Relaxed surfaces of PbSi3C4 (P-43m)

Miller indices refer to the conventional cell with roughly a = 4.5 Å. A slab's termination, or an adsorbate's site, needn't be the most stable one. Unless it was free, the lattice is the bulk crystal's, which may come from another functional.

A (100) slab (24 C, 6 Pb and 18 Si atoms), relaxed in r2SCAN with the first 20 atoms held:
48
Lattice="6.4696 0 0 0 6.4696 0 0 0 28.144" pbc="T T F"
Pb 0 0 11.785
Si 3.235 0 11.785
Si 0 3.235 11.785
Pb 3.235 3.235 11.785
C 1.775 0 13.039
C 4.695 0 13.039
C 1.46 3.235 13.039
C 5.009 3.235 13.039
Si 1.617 1.617 14.072
Si 4.852 1.617 14.072
Si 1.617 4.852 14.072
Si 4.852 4.852 14.072
C 3.235 1.46 15.105
C 0 1.775 15.105
C 0 4.695 15.105
C 3.235 5.009 15.105
Pb 0 0 16.359
Si 3.235 0 16.359
Si 0 3.235 16.359
Pb 3.235 3.235 16.359
Pb 0 0 6.8
Si 3.235 0 7.312
C 1.695 0 8.42
C 4.774 0 8.42
C 2.542 3.235 8.769
C 3.928 3.235 8.769
Si 1.722 1.574 9.487
Si 4.748 1.574 9.487
Si 1.722 4.896 9.487
Si 4.748 4.896 9.487
C 0 1.838 10.422
C 0 4.632 10.422
C 3.235 1.386 10.625
C 3.235 5.084 10.625
C 1.409 3.235 17.478
C 5.06 3.235 17.478
C 1.801 0 17.743
C 4.668 0 17.743
Si 1.651 1.764 18.655
Si 4.819 1.764 18.655
Si 1.651 4.705 18.655
Si 4.819 4.705 18.655
C 3.235 2.433 19.448
C 3.235 4.037 19.448
C 0 2.134 19.606
C 0 4.336 19.606
Si 0 3.235 21.095
Pb 3.235 3.235 21.652

A (100) slab (24 C, 6 Pb and 18 Si atoms), relaxed in r2SCAN with the first 20 atoms held:
48
Lattice="6.4696 0 0 0 6.4696 0 0 0 28.144" pbc="T T F"
Pb 0 0 11.785
Si 3.235 0 11.785
Si 0 3.235 11.785
Pb 3.235 3.235 11.785
C 1.775 0 13.039
C 4.695 0 13.039
C 1.46 3.235 13.039
C 5.009 3.235 13.039
Si 1.617 1.617 14.072
Si 4.852 1.617 14.072
Si 1.617 4.852 14.072
Si 4.852 4.852 14.072
C 3.235 1.46 15.105
C 0 1.775 15.105
C 0 4.695 15.105
C 3.235 5.009 15.105
Pb 0 0 16.359
Si 3.235 0 16.359
Si 0 3.235 16.359
Pb 3.235 3.235 16.359
Pb 0 0 6.797
Si 3.235 0 7.315
C 1.695 0 8.418
C 4.775 0 8.418
C 2.542 3.235 8.765
C 3.927 3.235 8.765
Si 1.721 1.575 9.486
Si 4.749 1.575 9.486
Si 1.721 4.894 9.486
Si 4.749 4.894 9.486
C 0 1.839 10.419
C 0 4.631 10.419
C 3.235 1.385 10.623
C 3.235 5.084 10.623
C 1.422 3.235 17.472
C 5.048 3.235 17.472
C 1.793 0 17.777
C 4.676 0 17.777
Si 1.632 1.788 18.672
Si 4.838 1.788 18.672
Si 1.632 4.682 18.672
Si 4.838 4.682 18.672
C 3.235 2.446 19.46
C 3.235 4.024 19.46
C 0 2.305 19.609
C 0 4.164 19.609
Si 0 3.235 21.208
Pb 3.235 3.235 21.678

A (110) slab (32 C, 8 Pb and 24 Si atoms), relaxed in r2SCAN:
64
Lattice="6.4696 0 0 0 9.1493 0 0 0 27.3591" pbc="T T F"
Si 0.404 2.55 7.721
Si 6.066 7.125 7.721
C 5.06 2.225 7.901
C 1.41 6.8 7.901
Pb 3.471 4.243 8.064
Pb 2.998 8.818 8.064
C 1.353 1.263 8.865
C 5.086 1.38 8.95
C 5.117 5.838 8.865
C 1.384 5.954 8.95
Si 6.447 0.007 9.022
Si 0.023 4.581 9.022
Si 1.663 2.333 10.436
C 0.003 3.338 10.422
C 3.21 3.487 10.427
Si 4.807 6.907 10.436
C 6.466 7.913 10.422
C 3.259 8.062 10.427
Si 4.774 2.432 10.56
Si 1.695 7.006 10.56
Si 3.244 0.09 11.97
Si 3.225 4.664 11.97
Pb 0.002 0.121 12.133
C 1.799 1.339 12.054
C 4.683 1.35 12.106
Pb 6.467 4.696 12.133
C 1.787 5.924 12.106
C 4.671 5.914 12.054
C 3.238 3.413 13.468
C 3.232 7.988 13.468
Si 1.624 2.383 13.655
Si 4.858 2.383 13.704
Si 1.611 6.957 13.704
Si 4.846 6.957 13.655
C 0.003 3.413 13.891
C 6.466 7.988 13.891
Pb 3.237 0.121 15.226
Pb 3.232 4.696 15.226
C 1.448 1.35 15.254
C 5.033 1.339 15.305
C 1.436 5.914 15.305
C 5.022 5.924 15.254
Si 0.01 0.09 15.389
Si 6.46 4.664 15.389
Si 1.54 2.432 16.799
Si 4.93 7.006 16.799
Si 4.898 2.333 16.923
C 3.238 3.338 16.937
C 6.445 3.487 16.933
Si 1.572 6.907 16.923
C 3.232 7.913 16.937
C 0.025 8.062 16.933
Si 3.212 0.007 18.337
Si 3.257 4.581 18.337
C 1.851 1.38 18.409
C 4.618 5.954 18.409
C 4.587 1.263 18.494
C 1.882 5.838 18.494
Pb 0.236 4.243 19.295
Pb 6.233 8.818 19.295
C 1.825 2.225 19.458
C 4.645 6.8 19.458
Si 3.638 2.55 19.638
Si 2.831 7.125 19.638

A (100) slab (12 C, 3 Pb and 9 Si atoms), relaxed in r2SCAN with the first 8 atoms held:
24
Lattice="4.5747 0 0 0 4.5747 0 0 0 26.8892" pbc="T T F"
C 1.255 1.255 11.785
C 3.32 3.32 11.785
Si 2.287 0 12.817
Si 0 2.287 12.817
C 3.32 1.255 13.85
C 1.255 3.32 13.85
Pb 0 0 15.105
Si 2.287 2.287 15.105
C 1.793 1.793 7.34
C 2.781 2.781 7.34
Si 2.287 0 8.118
Si 0 2.287 8.118
C 3.391 1.183 9.243
C 1.183 3.391 9.243
Si 2.287 2.287 10.504
Pb 0 0 10.573
C 1.266 1.266 16.35
C 3.308 3.308 16.35
Si 2.287 0 17.391
Si 0 2.287 17.391
C 3.406 1.169 18.405
C 1.169 3.406 18.405
Si 2.287 2.287 19.346
Pb 0 0 20.137

A (311) slab (32 C, 8 Pb and 24 Si atoms), relaxed in r2SCAN with the first 24 atoms held:
64
Lattice="6.4696 0 0 3.2348 10.7286 0 0 0 25.3205" pbc="T T F"
Si 1.617 1.463 10.97
Si 4.852 1.463 10.97
Pb 3.235 6.827 10.97
Si 6.47 6.827 10.97
C 1.775 3.366 11.214
C 4.695 3.366 11.214
C 3.235 8.967 11.348
C 6.47 8.683 11.482
Si 3.235 3.901 12.349
Pb 6.47 3.901 12.349
Si 4.852 9.266 12.349
Si 8.087 9.266 12.349
C 1.46 0.44 12.593
C 5.009 0.44 12.593
C 6.47 6.041 12.727
C 3.235 5.757 12.861
Pb 3.235 0.975 13.728
Si 6.47 0.975 13.728
Si 4.852 6.34 13.728
Si 8.087 6.34 13.728
C 5.009 8.243 13.973
C 7.93 8.243 13.973
C 3.235 3.115 14.107
C 6.47 2.831 14.241
Pb 6.47 1.87 7.795
C 6.47 5.861 7.92
C 3.235 5.849 8.001
Si 3.235 2.033 8.335
Si 4.826 6.888 8.295
Si 8.113 6.888 8.295
C 6.47 4.577 8.525
C 4.594 8.737 8.52
C 8.345 8.737 8.52
C 3.235 4.607 8.64
Pb 6.47 9.648 9.255
Si 3.235 9.546 9.527
Si 1.604 4.411 9.607
Si 4.865 4.411 9.607
C 6.47 0.903 9.949
C 3.235 1.168 9.98
C 5.035 6.222 10.039
C 7.904 6.222 10.039
Si 1.636 3.449 15.088
Si 4.833 3.449 15.088
Pb 3.235 8.771 15.136
Si 6.47 8.759 15.109
C 1.692 5.327 15.342
C 4.777 5.327 15.342
C 6.47 0.234 15.376
C 6.47 10.594 15.771
Si 3.235 5.595 16.424
Si 1.526 0.511 16.509
Si 4.943 0.511 16.509
C 1.592 2.418 16.748
C 4.877 2.418 16.748
Pb 6.47 5.69 16.822
C 6.47 8.003 16.964
C 3.235 7.364 17.149
Si 6.47 3.029 17.274
Si 4.716 8.423 17.634
Si 8.223 8.423 17.634
C 3.969 10.076 17.786
C 8.97 10.076 17.786
Pb 3.235 3.395 18.26

A (311) slab (32 C, 8 Pb and 24 Si atoms), relaxed in r2SCAN with the first 24 atoms held:
64
Lattice="6.4696 0 0 3.2348 10.7286 0 0 0 25.3205" pbc="T T F"
Si 1.617 1.463 10.97
Si 4.852 1.463 10.97
Pb 3.235 6.827 10.97
Si 6.47 6.827 10.97
C 1.775 3.366 11.214
C 4.695 3.366 11.214
C 3.235 8.967 11.348
C 6.47 8.683 11.482
Si 3.235 3.901 12.349
Pb 6.47 3.901 12.349
Si 4.852 9.266 12.349
Si 8.087 9.266 12.349
C 1.46 0.44 12.593
C 5.009 0.44 12.593
C 6.47 6.041 12.727
C 3.235 5.757 12.861
Pb 3.235 0.975 13.728
Si 6.47 0.975 13.728
Si 4.852 6.34 13.728
Si 8.087 6.34 13.728
C 5.009 8.243 13.973
C 7.93 8.243 13.973
C 3.235 3.115 14.107
C 6.47 2.831 14.241
Pb 6.47 1.899 7.8
C 6.47 5.859 7.919
C 3.235 5.866 8.002
Si 3.235 1.929 8.312
Si 4.826 6.894 8.294
Si 8.114 6.894 8.294
C 6.47 4.574 8.523
C 4.596 8.741 8.518
C 8.343 8.741 8.518
C 3.235 4.628 8.643
Pb 6.47 9.628 9.257
Si 3.235 9.548 9.516
Si 1.607 4.417 9.606
Si 4.862 4.417 9.606
C 6.47 0.907 9.949
C 3.235 1.155 9.989
C 5.037 6.223 10.039
C 7.902 6.223 10.039
Si 1.636 3.449 15.088
Si 4.833 3.449 15.088
Pb 3.235 8.771 15.134
Si 6.47 8.761 15.109
C 1.693 5.327 15.343
C 4.777 5.327 15.343
C 6.47 0.234 15.377
C 6.47 10.595 15.772
Si 3.235 5.596 16.424
Si 1.527 0.513 16.509
Si 4.943 0.513 16.509
C 1.592 2.419 16.749
C 4.878 2.419 16.749
Pb 6.47 5.689 16.821
C 6.47 8.003 16.963
C 3.235 7.365 17.149
Si 6.47 3.03 17.28
Si 4.716 8.423 17.632
Si 8.223 8.423 17.632
C 3.968 10.076 17.787
C 8.971 10.076 17.787
Pb 3.235 3.395 18.261

A (210) slab (24 C, 6 Pb and 18 Si atoms), relaxed in r2SCAN with the first 19 atoms held:
48
Lattice="4.5747 0 0 0 10.2293 0 0 0 27.1569" pbc="T T F"
Si 2.287 0 11.302
Si 0 5.115 11.302
C 3.32 6.5 11.763
C 1.255 1.485 11.962
Si 2.287 3.069 12.325
Pb 0 8.183 12.325
C 1.255 4.653 12.687
C 3.32 9.867 12.886
Si 0 1.023 13.348
Si 2.287 6.138 13.348
C 3.32 2.408 13.809
C 1.255 7.622 14.008
Pb 0 4.092 14.37
Si 2.287 9.206 14.37
C 1.255 0.561 14.733
C 3.32 5.775 14.932
Si 2.287 2.046 15.393
Si 0 7.16 15.393
C 3.32 8.546 15.855
Pb 0.062 5.972 7.715
Si 1.935 8.142 7.756
C 1.121 9.739 7.881
Si 2.105 0.889 8.497
C 1.631 2.618 8.583
C 3.39 7.716 8.805
Si 4.533 9.151 9.233
Si 2.176 4.056 9.509
C 3.362 0.324 9.745
C 1.18 5.573 9.836
Pb 0.037 2.073 10.138
Si 2.288 7.092 10.265
C 1.264 8.721 10.637
C 3.383 3.728 10.879
C 1.286 3.514 16.113
Pb 0.032 10.221 16.446
Si 2.322 5.135 16.474
C 3.261 1.726 16.9
C 1.24 6.681 16.851
Si 4.499 3.09 17.442
Si 2.427 8.1 17.482
C 3.609 4.67 17.721
C 1.583 9.623 18.152
Si 2.37 1.11 18.461
C 3.687 7.961 18.829
C 0.572 1.886 18.865
Pb 0.277 5.972 19.159
Si 0.063 9.415 19.152
C 4.165 1.031 19.308

A (211) slab (24 C, 6 Pb and 18 Si atoms), relaxed in r2SCAN with the first 16 atoms held:
48
Lattice="6.4696 0 0 0 7.9236 0 0 0 24.6918" pbc="T T F"
Pb 0 2.641 10.945
Si 3.235 2.641 10.945
C 0 4.815 10.945
C 3.235 4.558 11.127
C 1.46 7.199 11.788
C 5.009 7.199 11.788
Si 1.617 5.282 11.879
Si 4.852 5.282 11.879
Si 0 0 12.813
Pb 3.235 0 12.813
C 3.235 2.173 12.813
C 0 1.917 12.994
Si 1.617 2.641 13.747
Si 4.852 2.641 13.747
C 1.775 4.558 13.656
C 4.695 4.558 13.656
Pb 0 7.582 6.67
Si 3.235 0.174 7.349
C 0 1.735 7.634
C 3.235 1.945 7.564
Si 1.584 2.551 8.218
Si 4.886 2.551 8.218
C 1.356 4.365 8.247
C 5.113 4.365 8.247
Pb 3.235 5.206 8.797
Si 0 5.234 9.079
C 3.235 7.386 9.11
C 0 7.222 9.157
C 1.799 1.849 10.002
C 4.671 1.849 10.002
Si 1.601 7.89 9.994
Si 4.868 7.89 9.994
C 0 7.471 14.549
Pb 0 5.303 14.659
Si 3.235 5.265 14.718
C 3.235 7.193 14.985
Si 1.524 0.019 15.6
Si 4.945 0.019 15.6
C 1.562 1.925 15.561
C 4.907 1.925 15.561
Si 0 2.583 16.199
C 3.235 4.822 16.624
C 0 4.232 16.982
C 0.736 6.976 17.052
C 5.733 6.976 17.052
Pb 3.235 2.44 17.216
Si 1.526 5.348 17.205
Si 4.944 5.348 17.205
